Relaxed crystal structures

TmCu3Mn4O12 (Im-3), relaxed in r2SCAN:
{"group": "Im-3", "cell": {"a": 7.216}, "sites": [["Tm", "2a", 0, 0, 0], ["Cu", "6b", 0, 0.5, 0.5], ["Mn", "8c", 0.25, 0.25, 0.25], ["O", "24g", 0, 0.1769, 0.2966]]}

Mn5SiC (Cmcm), relaxed in r2SCAN:
{"group": "Cmcm", "cell": {"a": 10.192, "b": 8.13, "c": 7.548}, "sites": [["Mn", "4c", 0, 0.0425, 0.25], ["Mn", "4c", 0, 0.6364, 0.25], ["Mn", "8e", 0.3767, 0, 0], ["Mn", "8g", 0.1244, 0.3197, 0.25], ["Mn", "16h", 0.1475, 0.1628, 0.5595], ["Si", "8g", 0.2487, 0.0785, 0.25], ["C", "8f", 0, 0.3124, 0.0436]]}

NaMn2Ge2 (I4/mmm), relaxed in r2SCAN:
{"group": "I4/mmm", "cell": {"a": 4.163, "c": 10.853}, "sites": [["Na", "2a", 0, 0, 0], ["Mn", "4d", 0, 0.5, 0.25], ["Ge", "4e", 0, 0, 0.3859]]}

PrZn2Ge2 (I4/mmm), relaxed in r2SCAN:
{"group": "I4/mmm", "cell": {"a": 4.167, "c": 11.221}, "sites": [["Pr", "2a", 0, 0, 0], ["Zn", "4d", 0, 0.5, 0.25], ["Ge", "4e", 0, 0, 0.3841]]}
